Relaxed crystal structures

ZrSnSe4 (Imm2), relaxed in optB86b-vdW:
{"group": "Imm2", "cell": {"a": 3.794, "b": 5.602, "c": 14.756}, "sites": [["Zr", "2a", 0, 0, 0], ["Sn", "2a", 0, 0, 0.3122], ["Se", "2b", 0, 0.5, 0.3678], ["Se", "2b", 0, 0.5, 0.9457], ["Se", "4d", 0, 0.2847, 0.6111]]}

ZrS2 (P-3m1), relaxed in optB86b-vdW:
{"group": "P-3m1", "cell": {"a": 3.653, "c": 5.829}, "sites": [["Zr", "1a", 0, 0, 0], ["S", "2d", "1/3", "2/3", 0.2504]]}

ZrTi2S6 (P-31m), relaxed in optB86b-vdW:
{"group": "P-31m", "cell": {"a": 6.035, "c": 5.729}, "sites": [["Zr", "1a", 0, 0, 0], ["Ti", "2c", "1/3", "2/3", 0], ["S", "6k", 0.3475, 0, 0.2501]]}

ZrS2 (P42/nmc), relaxed in optB86b-vdW:
{"group": "P4_2/nmc", "origin": 1, "cell": {"a": 3.883, "c": 11.018}, "sites": [["Zr", "2a", 0, 0, 0], ["S", "4d", 0, 0.5, 0.131]]}

ZrSiS4 (I-42m), relaxed in optB86b-vdW:
{"group": "I-42m", "cell": {"a": 5.214, "c": 10.496}, "sites": [["Zr", "2a", 0, 0, 0], ["Si", "2b", 0, 0, 0.5], ["S", "8i", 0.2256, 0.2256, 0.3702]]}

ZrSi2S6 (C222), relaxed in optB86b-vdW:
{"group": "C222", "cell": {"a": 16.511, "b": 4.964, "c": 5.555}, "sites": [["Zr", "2a", 0, 0, 0], ["Si", "4e", 0.1793, 0, 0], ["S", "8l", 0.102, 0.2294, 0.2375], ["S", "4k", 0.25, 0.25, 0.7619]]}
